Relaxed structures from a DFT study of GaEt3 adsorbed on bare C54-TiSi2(001)

They can include metastable forms and reference structures, such as a clean host or a free molecule. Learned potentials proposed many of the starting structures, and made any amorphous part.

A slab (C6GaH15Si64Ti32), relaxed in vdW-DF2 with the first 48 atoms held:
118
Lattice="12.8861 0 0 -1.8106 12.8293 0 0 0 27.729" pbc="T T F"
Si 5.096 0.261 5.135
Ti 2.303 0.802 5.135
Si 12.396 1.342 5.135
Si 9.702 1.865 5.135
Ti 6.909 2.405 5.135
Si 4.116 2.946 5.135
Si 1.421 3.468 5.135
Ti 11.515 4.009 5.135
Si 8.722 4.55 5.135
Si 6.028 5.072 5.135
Ti 3.235 5.613 5.135
Si 0.442 6.154 5.135
Si 10.634 6.676 5.135
Ti 7.841 7.217 5.135
Si 5.048 7.757 5.135
Si 2.354 8.28 5.135
Ti -0.44 8.82 5.135
Si 9.654 9.361 5.135
Si 6.959 9.883 5.135
Ti 4.166 10.424 5.135
Si 1.373 10.964 5.135
Si -1.321 11.486 5.135
Ti 8.773 12.027 5.135
Si 5.979 12.568 5.135
Ti 0 0 7.319
Si 10.093 0.541 7.319
Si 7.399 1.063 7.319
Ti 4.606 1.604 7.319
Si 1.813 2.144 7.319
Si 12.005 2.666 7.319
Ti 9.212 3.207 7.319
Si 6.419 3.749 7.319
Si 3.725 4.27 7.319
Ti 0.931 4.811 7.319
Si 11.025 5.352 7.319
Si 8.331 5.873 7.319
Ti 5.538 6.415 7.319
Si 2.745 6.956 7.319
Si 0.05 7.478 7.319
Ti 10.144 8.019 7.319
Si 7.35 8.559 7.319
Si 4.656 9.081 7.319
Ti 1.864 9.622 7.319
Si -0.929 10.163 7.319
Si 9.262 10.685 7.319
Ti 6.469 11.226 7.319
Si 3.677 11.766 7.319
Si 0.982 12.288 7.319
Si 10.047 4.369 9.42
Si 10.201 11.754 9.45
Si 3.636 0.566 9.459
Ti 10.996 1.639 9.537
Si 8.235 2.202 9.524
Si 5.626 2.606 9.521
Ti 2.792 3.215 9.52
Si 0.123 3.667 9.482
Si 4.6 5.385 9.475
Si 9.152 7.057 9.49
Si 6.502 7.402 9.513
Ti 3.685 8.024 9.518
Si 11.105 9.034 9.465
Si 5.651 10.137 9.493
Si 2.67 10.707 9.479
Si 7.278 12.344 9.481
Si 0.877 1.06 9.571
Ti 7.391 4.788 9.58
Si 1.81 5.849 9.579
Ti 11.976 6.397 9.577
Si 0.935 8.584 9.567
Ti 8.296 9.652 9.569
Ti 0.002 11.229 9.563
Ti 4.612 12.787 9.605
Si 11.408 3.757 11.339
Si 4.122 10.286 11.347
Si 8.896 12.359 11.42
Ti 5.006 3.993 11.547
Ti 8.492 0.762 11.634
Si 3.263 1.706 11.565
Ti 9.634 5.749 11.603
Si 4.101 6.534 11.617
Ti 6.13 8.737 11.626
Ti 10.66 10.429 11.577
Ti 2.214 12.076 11.629
Si 2.366 4.614 11.738
Si 6.624 6.157 11.7
Ti 1.34 7.177 11.7
Si 11.526 8.013 11.671
Si 9.011 8.261 11.742
Si 0.775 9.777 11.718
Si -0.757 12.681 11.69
Si 5.726 1.508 11.793
Ti 0.714 2.461 11.829
Si 8.787 3.303 11.766
Si -0.77 5.865 12.439
Si 8.091 10.291 12.496
Si 4.661 12.291 12.66
H 12.474 1.846 13.472
H 5.054 4.044 13.874
H 1.628 7.112 14.067
Ga 1.836 3.772 14.248
C 0.147 2.367 14.279
H 3.726 1.922 14.571
H 12.28 3.046 14.691
H 1.314 0.623 14.939
C 4.8 3.785 14.92
C 3.543 2.902 15.019
H 3.031 6.674 15.044
C 1.94 6.738 15.06
C 0.525 1.279 15.314
H 5.695 3.302 15.324
H 4.672 4.744 15.43
C 1.269 5.391 15.384
H 0.181 5.497 15.352
H 12.546 0.653 15.559
H 1.659 7.53 15.762
H 3.314 2.73 16.077
H 0.88 1.725 16.247
H 1.53 5.101 16.41

A slab (C6GaH15Si64Ti32), relaxed in optB88-vdW with the first 48 atoms held:
118
Lattice="12.6778 0 0 -1.7814 12.6219 0 0 0 27.2808" pbc="T T F"
Si 5.014 0.257 5.052
Ti 2.265 0.789 5.052
Si 12.195 1.321 5.052
Si 9.545 1.835 5.052
Ti 6.797 2.366 5.052
Si 4.05 2.899 5.052
Si 1.398 3.412 5.052
Ti 11.329 3.945 5.052
Si 8.581 4.476 5.052
Si 5.93 4.99 5.052
Ti 3.183 5.522 5.052
Si 0.434 6.054 5.052
Si 10.462 6.568 5.052
Ti 7.714 7.1 5.052
Si 4.966 7.632 5.052
Si 2.316 8.146 5.052
Ti -0.433 8.677 5.052
Si 9.498 9.21 5.052
Si 6.847 9.723 5.052
Ti 4.099 10.256 5.052
Si 1.351 10.787 5.052
Si -1.299 11.3 5.052
Ti 8.631 11.833 5.052
Si 5.883 12.365 5.052
Ti 0 0 7.201
Si 9.93 0.532 7.201
Si 7.279 1.046 7.201
Ti 4.532 1.578 7.201
Si 1.783 2.11 7.201
Si 11.811 2.623 7.201
Ti 9.063 3.156 7.201
Si 6.315 3.688 7.201
Si 3.665 4.201 7.201
Ti 0.916 4.733 7.201
Si 10.847 5.265 7.201
Si 8.196 5.779 7.201
Ti 5.448 6.311 7.201
Si 2.701 6.843 7.201
Si 0.049 7.357 7.201
Ti 9.98 7.889 7.201
Si 7.231 8.421 7.201
Si 4.581 8.934 7.201
Ti 1.834 9.466 7.201
Si -0.914 9.999 7.201
Si 9.113 10.512 7.201
Ti 6.364 11.045 7.201
Si 3.617 11.576 7.201
Si 0.966 12.089 7.201
Ti 6.33 0.001 9.333
Si 3.566 0.565 9.332
Si 8.127 2.133 9.333
Si 10.02 4.172 9.328
Si 4.553 5.211 9.345
Ti -0.871 6.297 9.307
Si 9.041 6.868 9.336
Si 2.751 10.518 9.332
Si 10.086 11.511 9.335
Si 7.186 12.139 9.325
Si 0.894 1.093 9.427
Ti 10.871 1.568 9.4
Si 5.459 2.563 9.365
Ti 2.723 3.154 9.363
Si -0.005 3.693 9.427
Ti 7.257 4.744 9.4
Si 1.864 5.762 9.385
Si 6.383 7.371 9.37
Ti 3.668 7.87 9.425
Si 0.933 8.393 9.368
Si 10.938 8.859 9.377
Si 5.439 10.066 9.44
Ti 0.025 11.037 9.434
Ti 8.168 9.484 9.469
Si 8.705 12.007 11.23
Si 3.198 1.741 11.442
Si 10.377 3.011 11.448
Ti 9.525 5.489 11.424
Ti 2.133 11.821 11.429
Ti 8.428 0.839 11.473
Si 7.847 3.347 11.469
Ti 5.115 3.853 11.484
Si -0.443 5.077 11.511
Si 6.761 6.209 11.522
Si 4.187 6.303 11.477
Ti 1.424 7.057 11.538
Si 11.39 7.532 11.515
Si 8.871 7.957 11.547
Ti 5.795 8.671 11.492
Si 3.172 9.449 11.48
Si 0.623 9.553 11.495
Ti 10.527 10.162 11.514
Si -0.801 12.494 11.517
Si 5.712 1.131 11.554
Si 2.37 4.439 11.564
Ti 0.584 2.509 11.691
Si 4.891 11.449 11.673
Si 7.916 9.967 12.258
H 12.205 1.924 13.326
H 5.236 3.132 13.533
H 0.651 6.848 13.575
H 2.484 6.886 13.7
Ga 1.906 3.677 13.962
C 0.196 2.391 14.099
C 1.532 6.753 14.251
H 4.725 4.646 14.384
C 4.831 3.555 14.482
H 1.308 0.573 14.601
H 3.616 1.765 14.637
H 12.185 3.095 14.587
C 3.527 2.84 14.846
H 1.455 7.617 14.927
C 1.472 5.402 14.965
C 0.58 1.254 15.057
H 5.65 3.372 15.194
H 12.378 0.657 15.34
H 0.472 5.276 15.408
H 2.184 5.411 15.804
H 3.347 2.94 15.927
H 1.024 1.644 15.981

The free adsorbate (C6GaH15), relaxed in optB88-vdW:
22
C6GaH15
Ga 0.009 0.007 0.014
C -2.355 -0.827 1.635
C -0.98 -1.298 1.15
H -2.856 -1.58 2.26
H -2.279 0.091 2.232
H -3.025 -0.606 0.795
H -1.069 -2.234 0.576
H -0.33 -1.548 2.003
C 0.043 2.689 -1.297
C -0.787 1.792 -0.373
H 0.199 2.223 -2.278
H -0.436 3.662 -1.472
H 1.038 2.888 -0.878
H -0.963 2.287 0.595
H -1.791 1.623 -0.792
C 2.287 -1.881 -0.382
C 1.795 -0.472 -0.728
H 2.366 -2.025 0.703
H 1.601 -2.651 -0.756
H 3.277 -2.092 -0.81
H 1.746 -0.333 -1.819
H 2.51 0.288 -0.377

A slab (C6GaH15Si64Ti32), relaxed in rev-vdW-DF2 with the first 48 atoms held:
118
Lattice="12.6175 0 0 -1.7729 12.5619 0 0 0 27.1512" pbc="T T F"
Si 4.99 0.255 5.028
Ti 2.255 0.785 5.028
Si 12.138 1.314 5.028
Si 9.5 1.826 5.028
Ti 6.765 2.355 5.028
Si 4.03 2.885 5.028
Si 1.392 3.396 5.028
Ti 11.275 3.926 5.028
Si 8.541 4.455 5.028
Si 5.902 4.967 5.028
Ti 3.168 5.496 5.028
Si 0.432 6.026 5.028
Si 10.412 6.536 5.028
Ti 7.678 7.066 5.028
Si 4.942 7.595 5.028
Si 2.305 8.107 5.028
Ti -0.43 8.636 5.028
Si 9.453 9.166 5.028
Si 6.814 9.677 5.028
Ti 4.08 10.207 5.028
Si 1.344 10.736 5.028
Si -1.293 11.247 5.028
Ti 8.59 11.777 5.028
Si 5.855 12.306 5.028
Ti 0 0 7.167
Si 9.883 0.53 7.167
Si 7.244 1.041 7.167
Ti 4.51 1.571 7.167
Si 1.775 2.1 7.167
Si 11.755 2.611 7.167
Ti 9.02 3.141 7.167
Si 6.285 3.67 7.167
Si 3.647 4.181 7.167
Ti 0.912 4.71 7.167
Si 10.795 5.24 7.167
Si 8.157 5.751 7.167
Ti 5.422 6.281 7.167
Si 2.688 6.811 7.167
Si 0.049 7.322 7.167
Ti 9.932 7.852 7.167
Si 7.197 8.381 7.167
Si 4.559 8.892 7.167
Ti 1.825 9.421 7.167
Si -0.91 9.951 7.167
Si 9.069 10.462 7.167
Ti 6.334 10.992 7.167
Si 3.6 11.521 7.167
Si 0.961 12.032 7.167
Si 3.541 0.486 9.297
Si 0.928 0.996 9.343
Ti 10.821 1.574 9.293
Si 0.034 3.631 9.306
Si 9.993 4.14 9.323
Ti 7.22 4.726 9.302
Si 1.837 5.745 9.308
Si 9.028 6.809 9.305
Si 6.368 7.296 9.328
Ti 3.627 7.848 9.295
Si 0.887 8.422 9.341
Si 10.833 8.938 9.301
Si 5.42 9.942 9.31
Si 2.767 10.404 9.315
Ti 0.02 10.98 9.284
Si 9.885 11.576 9.322
Si 7.226 12.085 9.324
Ti 6.272 0.011 9.387
Si 8.055 2.149 9.375
Si 5.463 2.636 9.366
Si 4.504 5.267 9.366
Ti -0.877 6.293 9.367
Ti 8.125 9.439 9.378
Ti 2.733 3.092 9.475
Si 5.387 1.335 11.443
Si 2.282 4.668 11.44
Si -0.287 4.815 11.415
Ti 9.706 5.543 11.409
Ti 1.309 7.085 11.438
Si 11.266 7.837 11.44
Ti 5.969 8.631 11.443
Ti 10.297 10.269 11.437
Si 5.022 11.073 11.429
Ti 2.262 11.663 11.396
Si 11.222 0.304 11.487
Ti 8.477 0.846 11.507
Ti 0.406 2.313 11.472
Si 10.373 2.786 11.511
Si 7.972 3.655 11.488
Ti 5.077 4.04 11.523
Si 6.865 6.068 11.465
Si 4.1 6.659 11.532
Si 8.707 7.963 11.451
Si 3.171 9.055 11.516
Si 0.406 9.75 11.511
Si 7.598 10.942 11.455
Si -0.422 12.191 11.485
Si 2.967 1.522 11.811
Ga 6.722 2.431 13.176
H 0.775 3.114 13.539
H 8.701 0.543 13.615
H 0.566 1.308 13.71
C 2.665 1.993 13.687
H 4.995 4.408 13.788
H 3.21 2.917 13.932
C 1.18 2.183 14.008
C 7.924 1.125 14.178
H 3.093 1.185 14.308
C 5.72 3.756 14.341
H 7.316 5.246 14.44
H 4.709 12.054 14.374
H 8.537 1.783 14.816
C 7.103 0.14 15.014
H 5.087 3.162 15.019
H 0.976 2.334 15.081
C 6.679 4.658 15.12
H 5.975 12.046 15.622
H 6.427 0.671 15.702
H 7.343 4.064 15.766
H 6.136 5.368 15.765

A slab (C6GaH15Si64Ti32), relaxed in vdW-DF2 with the first 48 atoms held:
118
Lattice="12.8861 0 0 -1.8106 12.8293 0 0 0 27.729" pbc="T T F"
Si 5.096 0.261 5.135
Ti 2.303 0.802 5.135
Si 12.396 1.342 5.135
Si 9.702 1.865 5.135
Ti 6.909 2.405 5.135
Si 4.116 2.946 5.135
Si 1.421 3.468 5.135
Ti 11.515 4.009 5.135
Si 8.722 4.55 5.135
Si 6.028 5.072 5.135
Ti 3.235 5.613 5.135
Si 0.442 6.154 5.135
Si 10.634 6.676 5.135
Ti 7.841 7.217 5.135
Si 5.048 7.757 5.135
Si 2.354 8.28 5.135
Ti -0.44 8.82 5.135
Si 9.654 9.361 5.135
Si 6.959 9.883 5.135
Ti 4.166 10.424 5.135
Si 1.373 10.964 5.135
Si -1.321 11.486 5.135
Ti 8.773 12.027 5.135
Si 5.979 12.568 5.135
Ti 0 0 7.319
Si 10.093 0.541 7.319
Si 7.399 1.063 7.319
Ti 4.606 1.604 7.319
Si 1.813 2.144 7.319
Si 12.005 2.666 7.319
Ti 9.212 3.207 7.319
Si 6.419 3.749 7.319
Si 3.725 4.27 7.319
Ti 0.931 4.811 7.319
Si 11.025 5.352 7.319
Si 8.331 5.873 7.319
Ti 5.538 6.415 7.319
Si 2.745 6.956 7.319
Si 0.05 7.478 7.319
Ti 10.144 8.019 7.319
Si 7.35 8.559 7.319
Si 4.656 9.081 7.319
Ti 1.864 9.622 7.319
Si -0.929 10.163 7.319
Si 9.262 10.685 7.319
Ti 6.469 11.226 7.319
Si 3.677 11.766 7.319
Si 0.982 12.288 7.319
Si 10.172 4.24 9.432
Ti 6.425 0.043 9.513
Si 1.007 1.034 9.514
Si 5.644 2.662 9.457
Si 0.025 3.689 9.514
Ti 7.358 4.855 9.505
Si 4.614 5.363 9.468
Si 1.915 5.794 9.485
Ti -0.873 6.407 9.537
Si 9.235 6.916 9.508
Si 6.484 7.493 9.52
Si 0.907 8.56 9.499
Si 11.118 9.1 9.514
Si 5.473 10.218 9.541
Si 2.81 10.687 9.458
Si 10.165 11.824 9.541
Si 7.416 12.294 9.494
Si 3.643 0.547 9.564
Ti 11.057 1.58 9.565
Si 8.205 2.183 9.601
Ti 2.836 3.184 9.561
Ti 3.711 8.009 9.566
Ti 8.326 9.584 9.561
Ti 0.065 11.208 9.553
Ti 5.229 4.048 11.591
Ti 9.872 5.484 11.572
Ti 1.391 7.121 11.596
Ti 6.001 8.879 11.641
Ti 10.422 10.348 11.645
Si 7.689 11.123 11.639
Ti 2.464 11.946 11.631
Ti 8.787 0.836 11.656
Si 4.064 1.729 11.693
Ti 0.544 2.333 11.655
Si 8.05 3.544 11.676
Si 2.098 4.601 11.668
Si -0.402 4.84 11.694
Si 4.064 6.372 11.682
Si 6.913 6.371 11.663
Si 9.086 7.953 11.736
Si 11.705 8.037 11.684
Si 1.383 9.686 11.678
Si 5.212 11.489 11.677
Si 9.66 12.791 11.843
Si 10.911 2.184 12.239
Si -0.205 11.532 12.261
Si 3.518 8.591 12.368
Si 2.317 0.79 13.09
Ga 6.407 2.388 13.314
H 4.751 4.546 13.896
H 8.147 0.467 13.98
C 7.375 1.04 14.521
C 5.403 3.855 14.454
H 4.091 12.243 14.617
H 7.039 5.289 14.734
C 2.651 0.836 15.005
H 4.721 3.25 15.058
H 3.629 1.289 15.188
H 7.932 1.682 15.212
C 6.473 0.057 15.293
C 6.373 4.666 15.338
H 1.513 2.665 15.433
H 0.897 12.638 15.377
H 0.57 1.185 15.617
C 1.56 1.625 15.77
H 5.759 0.592 15.924
H 6.999 4.011 15.95
H 5.252 12.23 15.942
H 5.83 5.33 16.019
H 1.76 1.632 16.846

A slab (C6GaH15Si64Ti32), relaxed in optB88-vdW with the first 48 atoms held:
118
Lattice="12.6778 0 0 -1.7814 12.6219 0 0 0 27.2808" pbc="T T F"
Si 5.014 0.257 5.052
Ti 2.265 0.789 5.052
Si 12.195 1.321 5.052
Si 9.545 1.835 5.052
Ti 6.797 2.366 5.052
Si 4.05 2.899 5.052
Si 1.398 3.412 5.052
Ti 11.329 3.945 5.052
Si 8.581 4.476 5.052
Si 5.93 4.99 5.052
Ti 3.183 5.522 5.052
Si 0.434 6.054 5.052
Si 10.462 6.568 5.052
Ti 7.714 7.1 5.052
Si 4.966 7.632 5.052
Si 2.316 8.146 5.052
Ti -0.433 8.677 5.052
Si 9.498 9.21 5.052
Si 6.847 9.723 5.052
Ti 4.099 10.256 5.052
Si 1.351 10.787 5.052
Si -1.299 11.3 5.052
Ti 8.631 11.833 5.052
Si 5.883 12.365 5.052
Ti 0 0 7.201
Si 9.93 0.532 7.201
Si 7.279 1.046 7.201
Ti 4.532 1.578 7.201
Si 1.783 2.11 7.201
Si 11.811 2.623 7.201
Ti 9.063 3.156 7.201
Si 6.315 3.688 7.201
Si 3.665 4.201 7.201
Ti 0.916 4.733 7.201
Si 10.847 5.265 7.201
Si 8.196 5.779 7.201
Ti 5.448 6.311 7.201
Si 2.701 6.843 7.201
Si 0.049 7.357 7.201
Ti 9.98 7.889 7.201
Si 7.231 8.421 7.201
Si 4.581 8.934 7.201
Ti 1.834 9.466 7.201
Si -0.914 9.999 7.201
Si 9.113 10.512 7.201
Ti 6.364 11.045 7.201
Si 3.617 11.576 7.201
Si 0.966 12.089 7.201
Si 3.55 0.468 9.313
Ti 10.872 1.577 9.322
Si 0.04 3.647 9.341
Ti 7.262 4.748 9.341
Si 9.082 6.837 9.343
Ti 3.638 7.889 9.331
Si 10.879 8.983 9.338
Si 5.445 9.997 9.35
Ti 0.019 11.029 9.331
Si 0.948 0.988 9.392
Si 8.074 2.157 9.426
Si 5.497 2.678 9.391
Si 10.044 4.147 9.361
Si 4.521 5.303 9.402
Si 1.858 5.753 9.362
Ti -0.88 6.323 9.417
Si 6.393 7.33 9.367
Si 0.893 8.463 9.381
Ti 8.168 9.479 9.42
Si 2.782 10.45 9.352
Si 9.931 11.639 9.365
Si 7.259 12.138 9.356
Ti 6.28 0.031 9.459
Ti 2.763 3.091 9.55
Si 5.169 1.453 11.447
Ti 9.762 5.552 11.434
Ti 2.282 11.71 11.429
Ti 8.534 0.834 11.526
Ti 0.414 2.322 11.474
Si 8.034 3.632 11.532
Si 2.247 4.671 11.523
Si -0.287 4.816 11.472
Si 6.887 6.112 11.493
Ti 1.306 7.116 11.472
Si 11.309 7.904 11.489
Si 8.752 7.96 11.504
Ti 6.011 8.679 11.474
Ti 10.319 10.312 11.472
Si 7.631 10.998 11.491
Si 5.069 11.119 11.472
Si 11.245 0.332 11.556
Si 10.422 2.719 11.595
Ti 5.113 4.128 11.583
Si 4.091 6.735 11.599
Si 3.212 9.083 11.593
Si 0.437 9.777 11.562
Si -0.464 12.176 11.585
Si 2.821 1.385 12.073
Ga 6.628 2.48 13.176
H 8.413 0.471 13.694
H 0.657 2.877 13.71
H 4.957 4.552 13.793
C 2.619 1.897 13.934
H 3.143 2.847 14.092
H 0.567 1.137 14.159
C 7.655 1.084 14.238
C 1.138 2.064 14.3
C 5.674 3.88 14.326
H 4.324 12.165 14.282
H 7.318 5.316 14.425
H 3.095 1.15 14.587
H 8.263 1.676 14.937
C 6.717 0.13 14.982
H 5.036 3.303 15.009
C 6.665 4.751 15.103
H 0.993 2.384 15.342
H 6.03 0.684 15.636
H 5.49 12.039 15.609
H 7.308 4.136 15.746
H 6.149 5.477 15.748
